Relaxed structures from a DFT study of HCl adsorbed on Mo(110), with half a layer of O in threefold hollows (2×1)

They can include metastable forms and reference structures, such as a clean host or a free molecule. Learned potentials proposed many of the starting structures, and made any amorphous part.

A slab (ClHMo64O8), relaxed in r2SCAN+rVV10 with the first 32 atoms held:
74
Lattice="10.8912 0 0 -3.6304 10.2683 0 0 0 25" pbc="T T F"
Mo 0.908 1.284 5
Mo 3.63 1.284 5
Mo 6.353 1.284 5
Mo 9.076 1.284 5
Mo 0 3.851 5
Mo 2.723 3.851 5
Mo 5.446 3.851 5
Mo 8.168 3.851 5
Mo -0.908 6.418 5
Mo 1.815 6.418 5
Mo 4.538 6.418 5
Mo 7.261 6.418 5
Mo -1.815 8.985 5
Mo 0.908 8.985 5
Mo 3.63 8.985 5
Mo 6.353 8.985 5
Mo 0 0 7.223
Mo 2.723 0 7.223
Mo 5.446 0 7.223
Mo 8.168 0 7.223
Mo -0.908 2.567 7.223
Mo 1.815 2.567 7.223
Mo 4.538 2.567 7.223
Mo 7.261 2.567 7.223
Mo -1.815 5.134 7.223
Mo 0.908 5.134 7.223
Mo 3.63 5.134 7.223
Mo 6.353 5.134 7.223
Mo -2.723 7.701 7.223
Mo 0 7.701 7.223
Mo 2.723 7.701 7.223
Mo 5.446 7.701 7.223
Mo 3.618 1.308 9.418
Mo 9.067 1.295 9.433
Mo 2.701 3.868 9.416
Mo 8.151 3.867 9.435
Mo 1.794 6.429 9.412
Mo 7.241 6.435 9.45
Mo 0.886 9 9.418
Mo 0.903 1.296 9.479
Mo 6.347 1.293 9.479
Mo -0.004 3.855 9.481
Mo 5.441 3.86 9.48
Mo -0.926 6.434 9.494
Mo 4.525 6.414 9.463
Mo -1.83 8.996 9.519
Mo 3.632 8.99 9.469
Mo 6.346 8.998 9.454
Mo 5.327 0.089 11.625
Mo 9.876 2.619 11.631
Mo 4.434 2.66 11.626
Mo 3.52 5.223 11.606
Mo 8.968 5.231 11.645
Mo 2.592 7.79 11.607
Mo 2.744 -0.001 11.663
Mo 10.755 0.072 11.683
Mo 1.833 2.53 11.683
Mo 7.287 2.55 11.699
Mo 0.922 5.097 11.689
Mo 6.354 5.108 11.699
Mo 0.058 7.657 11.681
Mo 5.432 7.685 11.703
Mo 8.061 7.716 11.699
Mo 4.51 10.261 11.668
O 1.385 0.934 12.831
O 6.734 0.931 12.81
O 0.398 3.472 12.799
O 5.839 3.482 12.809
O -0.481 6.045 12.825
O 4.917 6.018 12.818
O 3.97 8.628 12.786
O -1.236 8.617 12.995
Cl 6.862 8.591 13.697
H -1.332 8.633 13.955

A slab (ClHMo64O8), relaxed in r2SCAN+rVV10 with the first 32 atoms held:
74
Lattice="10.8912 0 0 -3.6304 10.2683 0 0 0 25" pbc="T T F"
Mo 0.908 1.284 5
Mo 3.63 1.284 5
Mo 6.353 1.284 5
Mo 9.076 1.284 5
Mo 0 3.851 5
Mo 2.723 3.851 5
Mo 5.446 3.851 5
Mo 8.168 3.851 5
Mo -0.908 6.418 5
Mo 1.815 6.418 5
Mo 4.538 6.418 5
Mo 7.261 6.418 5
Mo -1.815 8.985 5
Mo 0.908 8.985 5
Mo 3.63 8.985 5
Mo 6.353 8.985 5
Mo 0 0 7.223
Mo 2.723 0 7.223
Mo 5.446 0 7.223
Mo 8.168 0 7.223
Mo -0.908 2.567 7.223
Mo 1.815 2.567 7.223
Mo 4.538 2.567 7.223
Mo 7.261 2.567 7.223
Mo -1.815 5.134 7.223
Mo 0.908 5.134 7.223
Mo 3.63 5.134 7.223
Mo 6.353 5.134 7.223
Mo -2.723 7.701 7.223
Mo 0 7.701 7.223
Mo 2.723 7.701 7.223
Mo 5.446 7.701 7.223
Mo 3.61 1.3 9.426
Mo 9.057 1.303 9.427
Mo 2.706 3.862 9.426
Mo 8.149 3.868 9.435
Mo 1.801 6.435 9.433
Mo 7.241 6.431 9.431
Mo 0.897 8.996 9.432
Mo 6.335 8.999 9.429
Mo 0.901 1.291 9.483
Mo 6.348 1.294 9.481
Mo -0.004 3.859 9.483
Mo 5.439 3.859 9.486
Mo -0.913 6.424 9.484
Mo 4.526 6.432 9.489
Mo -1.821 8.993 9.48
Mo 3.625 8.992 9.491
Mo 5.337 0.087 11.613
Mo 10.783 0.082 11.627
Mo 4.428 2.645 11.635
Mo 9.873 2.644 11.631
Mo 3.517 5.209 11.624
Mo 8.96 5.22 11.641
Mo 8.05 7.779 11.632
Mo 1.835 2.535 11.696
Mo 7.279 2.54 11.701
Mo 0.915 5.095 11.676
Mo 6.371 5.104 11.702
Mo -0.001 7.679 11.665
Mo 5.461 7.671 11.694
Mo 2.599 7.753 11.692
Mo -0.891 10.239 11.694
Mo 4.557 10.237 11.691
O 1.304 0.912 12.81
O 6.748 0.91 12.804
O 0.397 3.477 12.808
O 5.836 3.479 12.815
O -0.481 6.045 12.84
O 4.931 6.044 12.812
O -1.413 8.611 12.808
O 4.066 8.637 12.822
H 0.623 6.782 14.273
Cl 1.695 7.489 14.515

A slab (ClHMo64O8), relaxed in r2SCAN+rVV10 with the first 32 atoms held:
74
Lattice="10.8912 0 0 -3.6304 10.2683 0 0 0 25" pbc="T T F"
Mo 0.908 1.284 5
Mo 3.63 1.284 5
Mo 6.353 1.284 5
Mo 9.076 1.284 5
Mo 0 3.851 5
Mo 2.723 3.851 5
Mo 5.446 3.851 5
Mo 8.168 3.851 5
Mo -0.908 6.418 5
Mo 1.815 6.418 5
Mo 4.538 6.418 5
Mo 7.261 6.418 5
Mo -1.815 8.985 5
Mo 0.908 8.985 5
Mo 3.63 8.985 5
Mo 6.353 8.985 5
Mo 0 0 7.223
Mo 2.723 0 7.223
Mo 5.446 0 7.223
Mo 8.168 0 7.223
Mo -0.908 2.567 7.223
Mo 1.815 2.567 7.223
Mo 4.538 2.567 7.223
Mo 7.261 2.567 7.223
Mo -1.815 5.134 7.223
Mo 0.908 5.134 7.223
Mo 3.63 5.134 7.223
Mo 6.353 5.134 7.223
Mo -2.723 7.701 7.223
Mo 0 7.701 7.223
Mo 2.723 7.701 7.223
Mo 5.446 7.701 7.223
Mo 3.611 1.303 9.427
Mo 9.056 1.299 9.426
Mo 2.704 3.868 9.435
Mo 8.152 3.862 9.425
Mo 1.796 6.431 9.431
Mo 7.246 6.435 9.433
Mo 0.889 8.999 9.429
Mo 6.342 8.996 9.432
Mo 0.902 1.294 9.481
Mo 6.347 1.291 9.483
Mo -0.007 3.859 9.486
Mo 5.442 3.859 9.483
Mo -0.92 6.432 9.489
Mo 4.532 6.424 9.485
Mo -1.821 8.992 9.491
Mo 3.625 8.993 9.481
Mo 5.337 0.082 11.627
Mo 10.782 0.088 11.613
Mo 4.427 2.644 11.631
Mo 9.874 2.644 11.635
Mo 3.514 5.22 11.641
Mo 8.963 5.21 11.623
Mo 2.604 7.779 11.632
Mo 1.834 2.539 11.702
Mo 7.281 2.535 11.696
Mo 0.926 5.104 11.702
Mo 6.361 5.095 11.676
Mo 0.015 7.671 11.694
Mo 5.445 7.68 11.665
Mo 8.045 7.753 11.692
Mo -0.889 10.237 11.691
Mo 4.555 10.239 11.694
O 1.303 0.91 12.804
O 6.749 0.912 12.81
O 0.39 3.479 12.815
O 5.844 3.477 12.807
O -0.514 6.044 12.812
O 4.965 6.045 12.841
O -1.379 8.637 12.823
O 4.032 8.611 12.808
H 6.054 6.773 14.252
Cl 7.126 7.48 14.507

A slab (ClHMo64O8), relaxed in r2SCAN+rVV10 with the first 32 atoms held:
74
Lattice="10.8912 0 0 -3.6304 10.2683 0 0 0 25" pbc="T T F"
Mo 0.908 1.284 5
Mo 3.63 1.284 5
Mo 6.353 1.284 5
Mo 9.076 1.284 5
Mo 0 3.851 5
Mo 2.723 3.851 5
Mo 5.446 3.851 5
Mo 8.168 3.851 5
Mo -0.908 6.418 5
Mo 1.815 6.418 5
Mo 4.538 6.418 5
Mo 7.261 6.418 5
Mo -1.815 8.985 5
Mo 0.908 8.985 5
Mo 3.63 8.985 5
Mo 6.353 8.985 5
Mo 0 0 7.223
Mo 2.723 0 7.223
Mo 5.446 0 7.223
Mo 8.168 0 7.223
Mo -0.908 2.567 7.223
Mo 1.815 2.567 7.223
Mo 4.538 2.567 7.223
Mo 7.261 2.567 7.223
Mo -1.815 5.134 7.223
Mo 0.908 5.134 7.223
Mo 3.63 5.134 7.223
Mo 6.353 5.134 7.223
Mo -2.723 7.701 7.223
Mo 0 7.701 7.223
Mo 2.723 7.701 7.223
Mo 5.446 7.701 7.223
Mo 3.613 1.3 9.435
Mo 9.054 1.301 9.416
Mo 2.703 3.868 9.45
Mo 8.147 3.862 9.413
Mo 7.239 6.433 9.418
Mo 0.898 8.997 9.433
Mo 6.34 9.008 9.418
Mo 0.903 1.292 9.48
Mo 6.349 1.288 9.481
Mo -0.013 3.847 9.463
Mo 5.427 3.866 9.494
Mo -0.906 6.423 9.469
Mo 1.808 6.431 9.454
Mo 4.523 6.429 9.519
Mo -1.822 8.995 9.479
Mo 3.625 8.997 9.479
Mo 5.337 0.052 11.631
Mo 10.787 0.092 11.626
Mo 4.431 2.664 11.646
Mo 9.873 2.657 11.606
Mo 8.945 5.222 11.607
Mo 8.049 7.791 11.625
Mo 1.816 2.541 11.699
Mo 7.274 2.529 11.689
Mo 0.894 5.119 11.704
Mo 3.523 5.15 11.7
Mo 6.411 5.09 11.681
Mo -0.029 7.693 11.668
Mo 5.466 7.7 11.664
Mo 2.586 7.774 11.682
Mo 4.555 10.231 11.683
Mo -0.882 10.251 11.699
O 1.3 0.915 12.809
O 6.752 0.904 12.799
O 0.379 3.451 12.818
O 5.872 3.477 12.826
O -0.569 6.061 12.786
O -1.434 8.632 12.809
O 4.106 8.635 12.831
O 5.118 6.05 12.997
Cl 2.322 6.024 13.697
H 5.032 6.064 13.959

A slab (ClHMo64O8), relaxed in rev-vdW-DF2 with the first 32 atoms held:
74
Lattice="10.9054 0 0 -3.6351 10.2817 0 0 0 25.0325" pbc="T T F"
Mo 0.909 1.286 5.006
Mo 3.635 1.286 5.006
Mo 6.361 1.286 5.006
Mo 9.088 1.286 5.006
Mo 0 3.856 5.006
Mo 2.727 3.856 5.006
Mo 5.453 3.856 5.006
Mo 8.179 3.856 5.006
Mo -0.909 6.426 5.006
Mo 1.817 6.426 5.006
Mo 4.544 6.426 5.006
Mo 7.27 6.426 5.006
Mo -1.817 8.997 5.006
Mo 0.909 8.997 5.006
Mo 3.635 8.997 5.006
Mo 6.361 8.997 5.006
Mo 0 0 7.232
Mo 2.727 0 7.232
Mo 5.453 0 7.232
Mo 8.179 0 7.232
Mo -0.909 2.57 7.232
Mo 1.817 2.57 7.232
Mo 4.544 2.57 7.232
Mo 7.27 2.57 7.232
Mo -1.817 5.141 7.232
Mo 0.909 5.141 7.232
Mo 3.635 5.141 7.232
Mo 6.361 5.141 7.232
Mo -2.727 7.711 7.232
Mo 0 7.711 7.232
Mo 2.727 7.711 7.232
Mo 5.453 7.711 7.232
Mo 3.614 1.302 9.438
Mo 9.067 1.305 9.438
Mo 2.708 3.867 9.437
Mo 8.159 3.873 9.446
Mo 1.802 6.445 9.444
Mo 7.249 6.44 9.441
Mo 0.897 9.009 9.443
Mo 6.342 9.012 9.44
Mo 0.901 1.292 9.495
Mo 6.355 1.296 9.494
Mo -0.005 3.864 9.494
Mo 5.445 3.864 9.498
Mo -0.916 6.432 9.495
Mo 4.531 6.44 9.5
Mo -1.825 9.005 9.492
Mo 3.627 9.003 9.505
Mo 5.342 0.091 11.631
Mo 10.794 0.09 11.642
Mo 4.431 2.654 11.649
Mo 9.883 2.654 11.646
Mo 3.519 5.223 11.638
Mo 8.058 7.794 11.647
Mo 1.83 2.546 11.706
Mo 7.281 2.55 11.71
Mo 0.909 5.109 11.685
Mo 6.372 5.118 11.711
Mo 8.97 5.234 11.655
Mo -0.01 7.694 11.674
Mo 5.459 7.688 11.703
Mo 2.597 7.77 11.709
Mo -0.899 10.259 11.704
Mo 4.556 10.259 11.7
O 1.31 0.917 12.833
O 6.761 0.917 12.828
O 0.402 3.486 12.832
O 5.848 3.487 12.838
O 4.944 6.055 12.835
O -1.413 8.626 12.831
O 4.076 8.654 12.845
O -0.478 6.058 12.864
H 0.647 6.748 14.307
Cl 1.747 7.429 14.563

A slab (ClHMo64O8), relaxed in vdW-DF2 with the first 32 atoms held:
74
Lattice="11.1831 0 0 -3.7277 10.5435 0 0 0 25.67" pbc="T T F"
Mo 0.932 1.318 5.134
Mo 3.727 1.318 5.134
Mo 6.523 1.318 5.134
Mo 9.319 1.318 5.134
Mo 0 3.954 5.134
Mo 2.796 3.954 5.134
Mo 5.592 3.954 5.134
Mo 8.387 3.954 5.134
Mo -0.932 6.59 5.134
Mo 1.864 6.59 5.134
Mo 4.66 6.59 5.134
Mo 7.456 6.59 5.134
Mo -1.864 9.226 5.134
Mo 0.932 9.226 5.134
Mo 3.727 9.226 5.134
Mo 6.523 9.226 5.134
Mo 0 0 7.417
Mo 2.796 0 7.417
Mo 5.592 0 7.417
Mo 8.387 0 7.417
Mo -0.932 2.636 7.417
Mo 1.864 2.636 7.417
Mo 4.66 2.636 7.417
Mo 7.456 2.636 7.417
Mo -1.864 5.272 7.417
Mo 0.932 5.272 7.417
Mo 3.727 5.272 7.417
Mo 6.523 5.272 7.417
Mo -2.796 7.907 7.417
Mo 0 7.907 7.417
Mo 2.796 7.907 7.417
Mo 5.592 7.907 7.417
Mo 0.928 1.325 9.739
Mo 3.706 1.335 9.681
Mo 6.52 1.327 9.739
Mo 9.298 1.335 9.682
Mo -0.002 3.962 9.74
Mo 2.776 3.969 9.68
Mo 5.588 3.962 9.74
Mo 8.367 3.971 9.685
Mo -0.934 6.597 9.741
Mo 1.845 6.607 9.681
Mo 4.655 6.599 9.74
Mo 7.434 6.606 9.683
Mo -1.867 9.234 9.739
Mo 0.914 9.242 9.681
Mo 3.723 9.232 9.744
Mo 6.503 9.242 9.683
Mo 5.461 0.089 11.94
Mo 11.052 0.088 11.944
Mo 4.529 2.721 11.946
Mo 10.12 2.721 11.946
Mo 3.595 5.357 11.941
Mo 8.254 7.991 11.946
Mo 1.896 2.598 12.012
Mo 7.488 2.6 12.014
Mo 0.959 5.232 12.002
Mo 6.556 5.234 12.015
Mo 9.185 5.361 11.95
Mo 0.025 7.875 11.996
Mo 5.623 7.87 12.012
Mo 2.661 7.988 11.958
Mo -0.9 10.506 12.013
Mo 4.693 10.507 12.012
O 1.341 0.929 13.131
O 6.931 0.929 13.129
O 0.41 3.566 13.131
O 5.998 3.564 13.132
O 5.066 6.2 13.13
O -1.452 8.834 13.131
O 4.144 8.844 13.131
O -0.512 6.199 13.15
H 0.454 6.835 15.011
Cl 1.519 7.443 15.44

A slab (ClHMo64O8), relaxed in rev-vdW-DF2 with the first 32 atoms held:
74
Lattice="10.9054 0 0 -3.6351 10.2817 0 0 0 25.0325" pbc="T T F"
Mo 0.909 1.286 5.006
Mo 3.635 1.286 5.006
Mo 6.361 1.286 5.006
Mo 9.088 1.286 5.006
Mo 0 3.856 5.006
Mo 2.727 3.856 5.006
Mo 5.453 3.856 5.006
Mo 8.179 3.856 5.006
Mo -0.909 6.426 5.006
Mo 1.817 6.426 5.006
Mo 4.544 6.426 5.006
Mo 7.27 6.426 5.006
Mo -1.817 8.997 5.006
Mo 0.909 8.997 5.006
Mo 3.635 8.997 5.006
Mo 6.361 8.997 5.006
Mo 0 0 7.232
Mo 2.727 0 7.232
Mo 5.453 0 7.232
Mo 8.179 0 7.232
Mo -0.909 2.57 7.232
Mo 1.817 2.57 7.232
Mo 4.544 2.57 7.232
Mo 7.27 2.57 7.232
Mo -1.817 5.141 7.232
Mo 0.909 5.141 7.232
Mo 3.635 5.141 7.232
Mo 6.361 5.141 7.232
Mo -2.727 7.711 7.232
Mo 0 7.711 7.232
Mo 2.727 7.711 7.232
Mo 5.453 7.711 7.232
Mo 3.62 1.304 9.449
Mo 9.069 1.302 9.424
Mo 8.161 3.864 9.42
Mo 7.247 6.443 9.429
Mo 0.895 9.01 9.442
Mo 6.339 9.017 9.433
Mo 0.9 1.29 9.486
Mo 6.354 1.292 9.495
Mo -0.012 3.854 9.472
Mo 2.703 3.875 9.467
Mo 5.435 3.864 9.504
Mo -0.911 6.431 9.484
Mo 1.805 6.438 9.464
Mo 4.524 6.44 9.516
Mo -1.827 9.007 9.492
Mo 3.631 9.011 9.489
Mo 10.797 0.112 11.635
Mo 9.896 2.684 11.621
Mo 8.968 5.229 11.618
Mo 8.048 7.806 11.638
Mo 5.342 0.064 11.653
Mo 7.289 2.537 11.689
Mo 1.791 2.565 11.711
Mo 4.461 2.645 11.679
Mo 6.389 5.111 11.681
Mo 0.871 5.158 11.727
Mo 3.561 5.203 11.719
Mo -0.043 7.724 11.684
Mo 5.454 7.68 11.691
Mo 2.576 7.794 11.702
Mo 4.555 10.249 11.691
Mo -0.902 10.281 11.71
O 1.299 0.91 12.842
O 6.761 0.905 12.823
H 3.236 3.458 12.821
O 5.926 3.475 12.841
O -0.588 6.099 12.817
O -1.449 8.655 12.828
O 4.084 8.654 12.843
O 0.381 3.478 12.857
O 5.085 6.064 12.86
Cl 2.304 6.1 13.665

A slab (ClHMo64O8), relaxed in vdW-DF2 with the first 32 atoms held:
74
Lattice="11.1831 0 0 -3.7277 10.5435 0 0 0 25.67" pbc="T T F"
Mo 0.932 1.318 5.134
Mo 3.727 1.318 5.134
Mo 6.523 1.318 5.134
Mo 9.319 1.318 5.134
Mo 0 3.954 5.134
Mo 2.796 3.954 5.134
Mo 5.592 3.954 5.134
Mo 8.387 3.954 5.134
Mo -0.932 6.59 5.134
Mo 1.864 6.59 5.134
Mo 4.66 6.59 5.134
Mo 7.456 6.59 5.134
Mo -1.864 9.226 5.134
Mo 0.932 9.226 5.134
Mo 3.727 9.226 5.134
Mo 6.523 9.226 5.134
Mo 0 0 7.417
Mo 2.796 0 7.417
Mo 5.592 0 7.417
Mo 8.387 0 7.417
Mo -0.932 2.636 7.417
Mo 1.864 2.636 7.417
Mo 4.66 2.636 7.417
Mo 7.456 2.636 7.417
Mo -1.864 5.272 7.417
Mo 0.932 5.272 7.417
Mo 3.727 5.272 7.417
Mo 6.523 5.272 7.417
Mo -2.796 7.907 7.417
Mo 0 7.907 7.417
Mo 2.796 7.907 7.417
Mo 5.592 7.907 7.417
Mo 0.925 1.322 9.729
Mo 3.714 1.337 9.692
Mo 6.518 1.325 9.737
Mo 9.301 1.336 9.663
Mo -0.009 3.953 9.716
Mo 2.773 3.974 9.71
Mo 5.574 3.965 9.749
Mo 8.368 3.963 9.659
Mo -0.931 6.595 9.725
Mo 1.852 6.602 9.708
Mo 7.433 6.608 9.67
Mo -1.869 9.236 9.734
Mo 0.919 9.24 9.682
Mo 3.726 9.239 9.736
Mo 6.501 9.247 9.671
Mo 4.642 6.603 9.765
Mo 11.06 0.111 11.931
Mo 10.131 2.748 11.915
Mo 9.181 5.353 11.914
Mo 8.239 8.005 11.934
Mo 5.466 0.061 11.954
Mo 1.852 2.615 12.012
Mo 7.486 2.59 11.988
Mo 4.556 2.711 11.98
Mo 6.571 5.228 11.983
Mo 0.913 5.276 12.023
Mo 3.63 5.324 12.025
Mo -0.022 7.907 11.984
Mo 5.617 7.866 11.995
Mo 2.627 7.989 12.001
Mo -0.904 10.529 12.014
Mo 4.695 10.503 11.994
O 1.329 0.917 13.139
O 6.929 0.915 13.121
H 3.329 3.513 13.142
O 0.382 3.551 13.147
O 6.077 3.551 13.139
O -0.606 6.238 13.105
O -1.484 8.86 13.123
O 4.192 8.869 13.134
O 5.22 6.211 13.154
Cl 2.379 6.246 14.079
